Relaxed structures from a DFT study of an O vacancy near the interface of Al2O3 on GaN(0001)

They can include metastable forms and reference structures, such as a clean host or a free molecule. Learned potentials proposed many of the starting structures, and made any amorphous part.

A periodic cell (Al52Ga75H4N75O78, charge +1, net moment 1 μB), relaxed in HSE06:
284
Lattice="11.4785 0 0 -0.4415 11.47 0 -0.3313 -0.3754 23.6772" pbc="T T T"
N 5.591 3.241 0.009
N 8.739 2.455 0.14
N 2.527 4.013 0.077
N 10.947 4.795 0.105
N 7.852 5.5 0.067
N 6.951 8.554 0.149
N 0.796 10.104 0.079
N 6.532 0.17 0.244
N 0.334 1.694 0.209
N 4.732 6.278 0.189
N 3.882 9.358 0.172
N 1.668 7.07 0.265
N 10.037 7.839 0.307
N 9.151 10.892 0.297
Ga 5.157 1.485 0.7
Ga 2.156 2.208 0.715
Ga 7.352 3.737 0.708
Ga 10.477 3.023 0.779
Ga 4.303 4.474 0.767
Ga 1.215 5.244 0.799
Ga 9.579 6.004 0.812
Ga 6.541 6.754 0.791
Ga 3.461 7.575 0.841
Ga 5.65 9.825 0.823
Ga 2.548 10.632 0.773
Ga 10.959 11.353 0.828
Ga 8.293 0.729 0.871
Ga 0.333 8.362 0.858
Ga 8.673 9.086 0.898
N 5.181 1.445 2.683
N 2.11 2.209 2.684
N 10.501 2.981 2.73
N 7.393 3.734 2.695
N 4.302 4.496 2.727
N 1.222 5.268 2.746
N 6.524 6.791 2.745
N 2.54 10.624 2.728
N 8.284 0.693 2.793
N 9.609 6.02 2.761
N 3.429 7.567 2.772
N 0.347 8.335 2.787
N 8.716 9.092 2.817
N 5.639 9.853 2.761
N 10.951 11.38 2.761
Ga 5.634 3.222 3.347
Ga 6.503 0.182 3.375
Ga 3.426 0.941 3.356
Ga 0.351 1.707 3.372
Ga 8.728 2.49 3.38
Ga 2.543 3.985 3.372
Ga 10.94 4.757 3.4
Ga 7.839 5.506 3.374
Ga 4.756 6.277 3.376
Ga 1.665 7.045 3.41
Ga 10.053 7.805 3.407
Ga 6.949 8.571 3.416
Ga 3.865 9.356 3.392
Ga 0.792 10.114 3.42
Ga 9.176 10.884 3.41
N 6.516 0.175 5.323
N 3.416 0.936 5.312
N 0.345 1.698 5.33
N 8.742 2.476 5.333
N 5.638 3.23 5.307
N 2.537 3.99 5.332
N 7.847 5.523 5.326
N 4.754 6.292 5.33
N 3.863 9.351 5.341
N 10.94 4.756 5.353
N 1.661 7.043 5.357
N 10.061 7.808 5.358
N 6.964 8.585 5.357
N 0.783 10.102 5.362
N 9.187 10.877 5.353
Ga 5.182 1.446 5.939
Ga 4.308 4.504 5.946
Ga 11.391 -0.082 5.996
Ga 8.293 0.683 5.95
Ga 2.102 2.208 5.981
Ga 10.51 2.972 5.99
Ga 7.406 3.742 5.954
Ga 1.221 5.264 6.004
Ga 9.609 6.025 5.986
Ga 6.525 6.794 5.965
Ga 3.425 7.563 5.977
Ga 0.345 8.317 6.009
Ga 8.742 9.091 5.984
Ga 5.632 9.862 5.967
Ga 2.543 10.627 5.984
N 8.306 0.674 7.896
N 5.173 1.443 7.881
N 2.098 2.209 7.944
N 7.413 3.744 7.903
N 4.308 4.516 7.898
N 9.604 6.023 7.941
N 6.535 6.81 7.914
N 3.417 7.566 7.934
N 8.76 9.092 7.937
N 5.63 9.866 7.916
N 2.534 10.624 7.935
N -0.07 -0.095 7.952
N 10.524 2.966 7.954
N 1.215 5.264 7.972
N 0.352 8.305 7.969
Ga 6.527 0.198 8.504
Ga 8.739 2.456 8.525
Ga 5.636 3.223 8.479
Ga 4.767 6.305 8.519
Ga 6.979 8.605 8.527
Ga 3.42 0.933 8.566
Ga 0.35 1.674 8.619
Ga 2.554 3.992 8.567
Ga 10.919 4.764 8.614
Ga 7.837 5.528 8.572
Ga 1.672 7.036 8.629
Ga 10.063 7.793 8.595
Ga 3.858 9.355 8.552
Ga 0.79 10.082 8.617
Ga 9.197 10.884 8.57
N 6.523 0.24 10.434
N 5.642 3.215 10.408
N 3.403 0.93 10.527
N 8.739 2.456 10.458
N 2.608 3.979 10.533
N 7.791 5.534 10.546
N 4.783 6.322 10.462
N 6.99 8.655 10.472
N 3.854 9.371 10.507
N 9.227 10.896 10.519
N 0.351 1.643 10.619
N 10.875 4.771 10.599
N 1.699 7.002 10.621
N 10.062 7.771 10.556
N 0.804 10.024 10.589
Ga 7.388 3.705 11.039
Ga 4.401 4.52 11.014
Ga 5.644 9.944 11.001
Ga 5.183 1.47 11.081
Ga 10.467 2.938 11.113
Ga 6.511 6.877 11.13
Ga 3.485 7.588 11.139
Ga 8.774 9.13 11.092
Ga 8.29 0.679 11.156
Ga 2.121 2.219 11.176
Ga 0.343 8.235 11.241
Ga 2.536 10.623 11.204
Ga -0.064 -0.18 11.28
Ga 1.267 5.178 11.269
Ga 9.523 6.034 11.262
H 8.295 0.609 12.697
O 7.274 3.277 12.846
O 5.392 10.171 12.83
O 4.976 1.598 12.944
O 4.861 4.627 12.855
O 6.586 7.457 12.924
O 9.05 9.046 12.938
O 4.034 7.545 12.96
O 1.846 2.472 13.06
O 10.318 2.863 13.058
O 8.996 6.185 13.113
O -0.232 10.796 13.107
O 2.585 10.915 13.086
O 2.195 5.661 13.21
O 0.226 7.944 13.185
Al 0.431 3.554 13.579
Al 3.904 5.9 13.646
Al 5.596 3.153 13.726
Al 8.182 7.715 13.702
Al 5.34 8.613 13.709
Al 4.691 -0.211 13.766
Al 8.666 2.904 13.876
Al 0.904 6.528 14.002
Al 10.58 9.295 14.023
O -0.236 5.136 14.284
Al 1.18 11.207 14.299
Al 2.697 2.441 14.621
O 8.638 1.365 14.789
Al 9.557 5.741 14.799
O 4.108 3.421 14.942
O 4.338 9.44 14.945
O 9.595 7.689 15.039
O 6.949 8.63 14.974
O 5.546 0.491 15.124
O 8.889 4.133 15.083
O 3.018 0.807 15.244
O 0.471 0.901 15.182
O 6.656 3.003 15.242
O 0.769 9.72 15.235
O 9.519 10.349 15.221
Al 10.192 0.618 15.316
O 1.21 3.338 15.325
O 4.225 6.118 15.349
Al 7.032 1.217 15.663
O 1.327 6.309 15.746
Al 8.056 9.738 15.929
O 7.541 6.063 15.966
Al 0.305 4.857 16.196
Al 7.453 4.299 16.286
Al 2.92 6.529 16.418
Al 6.786 7.532 16.431
Al 4.49 0.911 16.538
O 10.315 5.833 16.522
Al 4.339 4.065 16.623
Al 4.12 9.239 16.624
O 7.274 11.126 16.59
Al 0.621 2.022 16.711
O 10.328 1.577 16.797
Al 9.715 7.462 16.945
O 2.642 8.234 16.852
Al 1.073 9.182 16.854
O 8.163 8.436 17.148
O 6.157 1.474 17.276
O 3.814 2.451 17.283
O 5.329 8.033 17.342
O 5.91 4.487 17.387
O -0.575 8.736 17.388
O 0.225 3.664 17.534
O 3.134 5.157 17.51
O 3.978 10.786 17.481
O 8.604 3.919 17.722
Al 9.514 2.464 18.037
Al 7.13 0.362 18.113
O 1.532 1.399 18.111
O 1.538 9.875 18.481
O 8.493 1.19 18.767
O 9.643 6.915 18.768
Al 9.018 5.22 18.891
Al 3.369 2.357 18.994
Al 10.37 9.429 18.97
Al 5.032 7.676 19.113
Al 1.58 0.021 19.22
Al 5.845 4.611 19.197
O -0.602 11.102 19.222
O 1.569 6.618 19.329
O 8.748 10.108 19.349
O 5.922 10.749 19.262
O 10.569 2.206 19.45
Al 0.346 3.456 19.395
Al 2.882 5.315 19.382
O 4.619 6.003 19.412
O 3.697 8.798 19.426
Al 4.085 10.645 19.387
O 2.168 3.637 19.47
O 3.404 0.62 19.6
O 10.657 4.849 19.604
Al 1.856 8.427 19.624
Al 9.874 0.525 19.694
O 4.832 3.246 19.723
O 7.475 5.109 19.778
Al -0.28 6.618 19.777
O 6.506 8.081 19.905
Al 7.168 9.657 19.854
O -0.006 8.441 19.966
O 1.566 -0.267 21.14
O 0.528 3.569 21.341
O 2.995 5.192 21.308
O 3.936 10.604 21.319
O 9.333 0.63 21.415
O 6.724 2.064 21.387
O 1.956 8.643 21.433
O 10.753 6.339 21.537
O 3.422 2.281 21.591
Al 5.244 2.933 21.616
O 8.934 3.844 21.608
O 5.761 4.771 21.598
O 7.29 9.726 21.616
Al 3.158 0.466 21.715
Al 7.561 5.109 21.73
O 8.019 6.911 21.72
O 4.811 7.646 21.713
O 10.072 9.279 21.784
Al 0.46 9.637 21.842
Al 8.334 2.128 21.942
Al 2.234 3.643 21.85
Al 10.598 4.512 21.874
Al 6.627 8.061 21.899
Al 4.445 5.901 22.014
Al 3.607 8.983 21.994
Al 9.625 7.537 22.168
Al 8.785 10.477 22.16
H 6.238 -0.219 22.903
H -0.017 1.306 22.868
H 1.333 6.722 22.925
N 3.089 0.512 23.673

A periodic cell (Al52Ga75H4N75O78), relaxed in HSE06:
284
Lattice="11.4785 0 0 -0.4415 11.47 0 -0.3313 -0.3754 23.6772" pbc="T T T"
N 7.864 5.498 0.044
N 0.794 10.087 0.032
N 8.749 2.453 0.124
N 2.533 4.009 0.055
N 10.957 4.784 0.102
N 6.54 0.173 0.235
N 0.339 1.688 0.193
N 4.745 6.269 0.167
N 6.959 8.555 0.151
N 3.898 9.365 0.178
N 1.683 7.066 0.257
N 10.042 7.833 0.308
N 9.152 10.887 0.286
Ga 5.159 1.484 0.67
Ga 2.161 2.202 0.691
Ga 7.363 3.739 0.677
Ga 4.309 4.474 0.748
Ga 2.543 10.631 0.736
Ga 10.484 3.015 0.769
Ga 1.225 5.242 0.786
Ga 9.584 5.998 0.799
Ga 6.555 6.749 0.77
Ga 3.478 7.575 0.821
Ga 0.342 8.359 0.838
Ga 5.663 9.829 0.821
Ga 10.967 11.338 0.796
Ga 8.301 0.731 0.858
Ga 8.68 9.083 0.891
N 5.187 1.449 2.661
N 2.118 2.211 2.666
N 10.509 2.98 2.722
N 7.4 3.734 2.677
N 4.31 4.497 2.71
N 1.232 5.269 2.735
N 6.533 6.792 2.732
N 2.544 10.63 2.703
N 10.959 11.38 2.739
N 8.292 0.697 2.783
N 9.619 6.018 2.753
N 3.44 7.569 2.758
N 0.358 8.337 2.773
N 8.725 9.095 2.813
N 5.649 9.86 2.76
Ga 3.434 0.944 3.341
Ga 5.642 3.223 3.331
Ga 6.509 0.191 3.366
Ga 0.36 1.705 3.358
Ga 8.734 2.492 3.37
Ga 2.552 3.985 3.36
Ga 10.95 4.756 3.389
Ga 7.847 5.506 3.361
Ga 4.766 6.279 3.36
Ga 1.677 7.047 3.396
Ga 10.063 7.806 3.392
Ga 6.957 8.574 3.406
Ga 3.87 9.364 3.373
Ga 0.801 10.118 3.404
Ga 9.185 10.889 3.399
N 6.522 0.19 5.315
N 3.428 0.945 5.303
N 0.356 1.703 5.32
N 8.75 2.48 5.327
N 5.646 3.234 5.293
N 2.545 3.994 5.32
N 10.954 4.759 5.345
N 7.859 5.527 5.314
N 4.764 6.298 5.314
N 1.672 7.049 5.346
N 10.072 7.812 5.344
N 6.972 8.595 5.349
N 3.87 9.364 5.324
N 0.793 10.112 5.348
N 9.195 10.889 5.346
Ga 5.191 1.457 5.947
Ga 7.411 3.747 5.946
Ga 4.318 4.51 5.933
Ga -0.077 -0.075 5.992
Ga 8.296 0.689 5.954
Ga 2.113 2.215 5.979
Ga 10.519 2.976 5.984
Ga 1.234 5.27 6
Ga 9.622 6.029 5.974
Ga 6.536 6.802 5.952
Ga 3.439 7.575 5.961
Ga 0.354 8.328 5.994
Ga 8.755 9.098 5.971
Ga 5.638 9.877 5.958
Ga 2.552 10.638 5.979
N -0.059 -0.082 7.949
N 8.304 0.681 7.905
N 5.181 1.463 7.894
N 2.109 2.223 7.943
N 10.531 2.973 7.949
N 7.417 3.752 7.892
N 4.314 4.527 7.879
N 9.625 6.027 7.93
N 6.549 6.822 7.896
N 3.436 7.585 7.913
N 8.78 9.1 7.92
N 5.638 9.89 7.904
N 2.543 10.64 7.93
N 1.23 5.276 7.974
N 0.36 8.323 7.951
Ga 6.521 0.212 8.541
Ga 8.742 2.468 8.524
Ga 5.638 3.25 8.501
Ga 4.778 6.312 8.505
Ga 6.991 8.628 8.504
Ga 3.428 0.946 8.585
Ga 0.362 1.685 8.625
Ga 2.578 4 8.574
Ga 10.93 4.765 8.609
Ga 7.852 5.535 8.553
Ga 1.69 7.069 8.598
Ga 10.079 7.798 8.59
Ga 3.872 9.374 8.553
Ga 0.802 10.095 8.622
Ga 9.207 10.893 8.567
N 5.632 3.273 10.421
N 4.798 6.336 10.431
N 7.013 8.686 10.43
N 6.502 0.257 10.485
N 3.399 0.947 10.541
N 8.741 2.475 10.455
N 2.606 4.01 10.545
N 7.825 5.539 10.511
N 10.084 7.765 10.549
N 3.865 9.391 10.499
N 9.237 10.907 10.514
N 0.36 1.659 10.619
N 10.915 4.766 10.605
N 1.715 7.058 10.585
N 0.816 10.035 10.593
Ga 7.389 3.729 11.047
Ga 5.654 9.932 11.049
Ga 8.292 0.691 11.147
Ga 5.165 1.531 11.144
Ga 10.471 2.935 11.121
Ga 4.396 4.575 11.109
Ga 1.258 5.265 11.104
Ga 6.538 6.89 11.063
Ga 3.51 7.6 11.128
Ga 8.793 9.133 11.08
Ga 2.13 2.241 11.216
Ga 2.552 10.638 11.225
Ga -0.052 -0.167 11.283
Ga 9.535 6.03 11.273
Ga 0.351 8.253 11.272
H 8.343 0.658 12.686
O 6.662 7.455 12.803
O 4.839 1.895 12.91
O 7.295 3.357 12.862
O 3.922 7.501 12.923
O 9.139 9.028 12.917
O 5.387 9.993 12.871
O 10.355 2.975 13.043
O 4.785 4.764 12.955
O 1.205 5.165 12.972
O 1.789 2.515 13.061
O 8.995 6.15 13.121
O -0.209 10.795 13.093
O 2.59 10.88 13.122
O 0.218 7.912 13.207
Al 8.214 7.733 13.647
Al 5.572 3.271 13.741
Al 0.435 3.654 13.739
Al 5.365 8.368 13.798
Al 8.689 2.875 13.857
Al 4.216 10.858 13.911
Al 4.049 6.067 14
Al 10.629 9.309 14.038
Al 0.652 6.438 14.113
Al 1.151 11.241 14.328
Al 2.726 2.474 14.582
O 10.984 5.071 14.643
O 8.602 1.311 14.734
O 7.056 8.654 14.849
Al 9.261 5.685 14.899
O 5.455 0.471 15.032
O 4.09 3.509 15.027
O 5.265 6.892 15.003
O 4.3 9.403 14.966
O 9.64 7.569 15.087
O 0.38 0.878 15.161
O 6.59 2.957 15.235
O 8.856 3.985 15.171
O 0.737 9.726 15.237
O 9.499 10.281 15.242
O 2.93 0.843 15.285
Al 10.121 0.558 15.356
O 1.24 3.289 15.373
Al 6.966 1.165 15.584
O 7.603 5.947 15.849
Al 8.015 9.67 15.945
O 0.935 6.415 15.962
Al 6.579 7.37 16.14
Al 2.688 6.459 16.156
Al 7.408 4.19 16.313
Al -0.005 4.932 16.394
Al 4.431 0.864 16.512
O 7.24 11.096 16.539
Al 0.583 1.996 16.667
Al 4.292 3.946 16.74
Al 4.078 9.147 16.651
O 10.272 1.53 16.815
O 2.593 8.164 16.8
Al 1.04 9.131 16.851
O 9.985 5.79 16.973
Al 9.646 7.546 16.964
O 8.039 8.314 17.09
O 6.113 1.419 17.211
O 5.352 8.06 17.343
O 3.785 2.372 17.368
O 5.877 4.485 17.381
O 3.151 5.214 17.386
O 10.871 8.755 17.419
O 3.941 10.743 17.445
O 0.089 3.612 17.546
O 8.506 3.836 17.77
Al 7.109 0.335 18.063
O 1.42 1.357 18.105
Al 9.481 2.434 18.061
O 1.56 9.848 18.46
Al 9.105 5.339 18.684
O 8.46 1.141 18.764
O 9.679 7.181 18.993
Al 3.401 2.349 19.096
Al 5.059 7.666 19.052
Al 10.267 9.261 19.066
Al 1.509 -0.028 19.186
Al 5.899 4.646 19.202
O 5.882 10.753 19.232
Al 2.882 5.344 19.304
O 1.576 6.633 19.333
O 8.678 10.082 19.343
Al 4.057 10.625 19.342
O -0.651 10.981 19.264
Al 0.315 3.44 19.385
O 2.163 3.661 19.396
O 4.622 5.998 19.383
O 3.718 8.782 19.397
O 10.533 2.179 19.485
O 3.378 0.594 19.593
O 10.677 4.916 19.555
Al 1.906 8.43 19.621
Al 9.85 0.464 19.673
O 4.883 3.256 19.719
O 7.545 5.197 19.701
Al -0.243 6.653 19.846
O 6.479 8.078 19.939
Al 7.105 9.665 19.859
O 0.084 8.494 20.08
O 1.561 -0.296 21.118
O 0.533 3.583 21.312
O 3.015 5.179 21.277
O 3.947 10.598 21.302
O 9.322 0.612 21.407
O 6.74 2.065 21.382
O 2.019 8.618 21.444
O 3.408 2.283 21.509
O 5.802 4.789 21.541
Al 5.27 2.944 21.591
O 8.948 3.844 21.593
Al 7.603 5.13 21.649
O 10.782 6.331 21.585
O 7.237 9.748 21.627
Al 3.148 0.444 21.66
O 8.017 6.92 21.731
O 4.817 7.64 21.738
Al 2.238 3.656 21.828
O 10.02 9.255 21.761
Al 0.459 9.579 21.756
Al 8.356 2.123 21.917
Al 10.602 4.511 21.873
Al 6.621 8.062 21.891
Al 4.459 5.898 21.981
Al 3.639 8.988 22
Al 8.756 10.465 22.146
Al 9.618 7.527 22.165
H 6.251 -0.229 22.893
H -0.016 1.296 22.852
H 1.347 6.722 22.917
N 3.092 0.516 23.637
N 5.261 2.869 23.654

A periodic cell (Al52Ga75H4N75O78), relaxed in HSE06:
284
Lattice="11.4785 0 0 -0.4415 11.47 0 -0.3313 -0.3754 23.6772" pbc="T T T"
N 7.847 5.506 0.044
N 0.781 10.098 0.046
N 8.727 2.469 0.123
N 2.513 4.02 0.073
N 10.942 4.794 0.121
N 6.526 0.178 0.239
N 0.325 1.696 0.198
N 4.73 6.277 0.185
N 6.945 8.56 0.153
N 3.886 9.372 0.181
N 1.668 7.072 0.258
N 10.027 7.84 0.292
N 9.14 10.901 0.284
Ga 5.147 1.493 0.671
Ga 2.147 2.208 0.698
Ga 7.339 3.748 0.678
Ga 2.533 10.638 0.741
Ga 10.465 3.018 0.772
Ga 4.298 4.476 0.754
Ga 1.212 5.251 0.801
Ga 9.562 6.01 0.8
Ga 6.543 6.755 0.775
Ga 3.464 7.584 0.826
Ga 0.326 8.365 0.834
Ga 5.65 9.832 0.824
Ga 10.952 11.345 0.801
Ga 8.286 0.739 0.855
Ga 8.668 9.093 0.882
N 5.178 1.44 2.667
N 2.105 2.204 2.673
N 10.497 2.973 2.723
N 7.389 3.728 2.682
N 4.299 4.489 2.72
N 1.221 5.263 2.745
N 6.523 6.784 2.738
N 2.534 10.622 2.709
N 10.946 11.374 2.744
N 8.281 0.69 2.782
N 9.605 6.013 2.755
N 3.429 7.562 2.763
N 0.344 8.329 2.771
N 8.714 9.089 2.807
N 5.639 9.851 2.764
Ga 3.424 0.935 3.34
Ga 5.633 3.212 3.333
Ga 6.501 0.181 3.366
Ga 0.348 1.697 3.359
Ga 8.723 2.483 3.37
Ga 2.542 3.975 3.363
Ga 10.936 4.748 3.387
Ga 7.835 5.497 3.365
Ga 4.756 6.271 3.363
Ga 1.665 7.042 3.396
Ga 10.049 7.801 3.391
Ga 6.949 8.564 3.406
Ga 3.861 9.356 3.375
Ga 0.789 10.11 3.4
Ga 9.172 10.88 3.399
N 6.518 0.164 5.318
N 3.42 0.923 5.302
N 0.346 1.681 5.319
N 8.745 2.456 5.327
N 5.642 3.208 5.297
N 2.54 3.971 5.324
N 10.945 4.736 5.341
N 7.849 5.502 5.322
N 4.76 6.275 5.322
N 1.664 7.029 5.346
N 10.059 7.794 5.344
N 3.865 9.342 5.328
N 0.782 10.092 5.345
N 9.183 10.863 5.348
N 6.964 8.569 5.352
Ga 5.185 1.428 5.942
Ga 7.409 3.718 5.948
Ga 4.315 4.482 5.93
Ga 8.291 0.667 5.957
Ga 2.102 2.188 5.974
Ga 10.512 2.952 5.983
Ga 1.226 5.247 5.991
Ga 9.616 6.007 5.969
Ga 6.531 6.778 5.961
Ga 3.431 7.552 5.956
Ga 0.343 8.306 5.988
Ga 8.741 9.074 5.979
Ga 5.635 9.85 5.959
Ga 2.542 10.614 5.971
Ga 10.948 11.373 5.99
N -0.073 -0.116 7.946
N 8.303 0.645 7.908
N 5.18 1.413 7.888
N 2.098 2.181 7.936
N 10.531 2.936 7.947
N 7.424 3.703 7.898
N 4.321 4.479 7.881
N 9.625 5.991 7.92
N 6.55 6.783 7.918
N 3.434 7.549 7.91
N 0.35 8.288 7.941
N 8.757 9.061 7.934
N 5.638 9.848 7.909
N 2.533 10.604 7.92
N 1.228 5.242 7.963
Ga 6.527 0.168 8.54
Ga 8.755 2.422 8.543
Ga 5.647 3.192 8.49
Ga 2.57 3.957 8.549
Ga 7.866 5.483 8.546
Ga 4.769 6.269 8.491
Ga 6.975 8.591 8.536
Ga 3.865 9.345 8.539
Ga 3.421 0.908 8.572
Ga 0.352 1.645 8.633
Ga 10.928 4.728 8.601
Ga 1.681 7.035 8.584
Ga 10.068 7.762 8.585
Ga 0.788 10.06 8.609
Ga 9.198 10.852 8.574
N 5.653 3.182 10.42
N 4.792 6.273 10.432
N 6.519 0.198 10.479
N 3.401 0.904 10.525
N 8.775 2.416 10.479
N 2.61 3.953 10.515
N 7.854 5.468 10.508
N 10.068 7.723 10.532
N 6.971 8.627 10.501
N 3.85 9.362 10.479
N 9.22 10.843 10.517
N 0.353 1.605 10.632
N 10.923 4.725 10.584
N 1.718 7.017 10.566
N 0.795 9.993 10.568
Ga 4.399 4.483 11.029
Ga 6.564 6.809 10.992
Ga 5.171 1.439 11.115
Ga 7.412 3.657 11.056
Ga 1.264 5.215 11.074
Ga 3.503 7.576 11.081
Ga 8.778 9.074 11.098
Ga 5.609 9.911 11.102
Ga 8.302 0.634 11.177
Ga 2.123 2.188 11.209
Ga 10.502 2.91 11.165
Ga 2.52 10.595 11.202
Ga 9.569 5.991 11.287
Ga 0.337 8.213 11.256
Ga -0.515 11.238 11.291
H 8.345 0.552 12.715
O 7.351 3.218 12.858
O 5.001 4.621 12.854
O 1.211 5.111 12.917
O 6.564 7.026 12.869
O 4.005 7.536 12.874
O 8.984 8.889 12.922
O 5.221 10.13 12.899
O 4.879 1.655 12.952
O 1.86 2.505 13.033
O 10.441 3.044 13.099
O 9.072 6.1 13.132
O 0.19 7.846 13.126
O -0.317 10.674 13.091
O 2.466 10.874 13.064
Al 5.061 6.235 13.492
Al 8.099 7.583 13.705
Al 5.644 3.108 13.755
Al 0.541 3.688 13.825
Al 4.51 -0.19 13.924
Al 8.772 2.904 13.898
Al 1.01 6.497 14.032
Al 5.047 8.685 13.96
Al 10.516 9.144 14.06
Al 1.07 11.021 14.29
Al 2.802 2.378 14.539
O 8.72 1.345 14.77
O 6.884 8.689 14.771
O 4.166 3.462 14.935
O -0.235 5.255 14.876
Al 9.422 5.748 14.902
O 4.09 9.681 15.029
O 5.639 0.529 15.087
O 3.183 0.738 15.146
O 5.029 7.002 15.058
O 9.591 7.639 15.089
O 0.491 0.729 15.23
O 6.706 2.98 15.23
O 8.954 4.071 15.156
O 0.631 9.52 15.217
O 9.417 10.265 15.176
Al 10.203 0.502 15.382
O 1.377 3.126 15.358
O 7.466 6.012 15.581
Al 7.113 1.214 15.656
Al 7.926 9.685 15.874
Al 6.464 7.41 16.121
Al 7.45 4.283 16.248
Al 2.39 6.584 16.226
Al 4.585 0.913 16.534
Al 4.28 4.017 16.637
O 7.298 11.127 16.595
Al 0.647 2.031 16.655
Al -0.112 5.229 16.687
Al 4.003 9.282 16.706
O 10.362 1.534 16.813
O 2.614 8.244 16.825
O 9.705 5.861 16.924
O 0.691 6.773 16.946
Al 0.885 8.861 16.861
Al 9.54 7.641 17.041
O 7.898 8.314 17.019
O 6.211 1.501 17.266
O 3.824 2.416 17.273
O 5.875 4.566 17.299
O 3.131 5.276 17.252
O 5.302 8.17 17.335
O 10.647 8.966 17.421
O 0.071 3.672 17.494
O 3.989 10.854 17.532
O 8.487 3.86 17.743
Al 9.544 2.501 18.011
Al 7.167 0.382 18.117
O 1.532 1.441 18.13
O 1.482 9.819 18.437
Al 9.029 5.381 18.692
O 8.519 1.222 18.759
Al 3.282 2.351 18.955
O 9.621 7.204 18.975
Al 5.032 7.723 19.032
Al 5.853 4.655 19.129
Al 10.279 9.408 19.093
Al 1.546 -0.022 19.167
O 2.144 3.733 19.329
Al 2.887 5.386 19.307
O 4.608 6.037 19.324
O 5.921 10.826 19.294
O -0.634 11.101 19.297
Al 0.316 3.535 19.363
O 10.681 4.996 19.43
O 3.717 8.859 19.436
O 8.681 10.159 19.395
Al 4.102 10.698 19.404
O 10.566 2.266 19.473
O 1.624 6.672 19.468
O 3.373 0.629 19.621
Al 1.902 8.473 19.634
Al 9.874 0.576 19.703
O 4.808 3.289 19.663
O 7.489 5.205 19.686
Al -0.253 6.705 19.803
O 6.456 8.116 19.931
Al 7.113 9.692 19.879
O 0.051 8.527 20.066
O 1.564 -0.277 21.131
O 0.531 3.674 21.292
O 3.033 5.176 21.286
O 3.959 10.645 21.341
O 9.316 0.666 21.425
O 6.719 2.123 21.358
O 3.389 2.317 21.55
Al 5.223 2.976 21.538
O 5.774 4.804 21.547
O 10.744 6.339 21.547
O 2.001 8.665 21.459
O 8.945 3.88 21.581
Al 7.57 5.142 21.637
O 7.236 9.756 21.646
Al 3.137 0.482 21.671
O 7.993 6.931 21.72
O 4.801 7.653 21.743
O 10.017 9.283 21.769
Al 0.454 9.611 21.774
Al 8.327 2.163 21.917
Al 2.23 3.685 21.852
Al 10.591 4.543 21.913
Al 6.602 8.075 21.89
Al 4.449 5.912 22.004
Al 3.63 9.015 21.997
Al 9.599 7.545 22.144
Al 8.752 10.497 22.139
H 6.229 -0.229 22.898
H -0.03 1.297 22.857
H 1.338 6.725 22.917
N 3.077 0.526 23.652
N 5.246 2.876 23.661
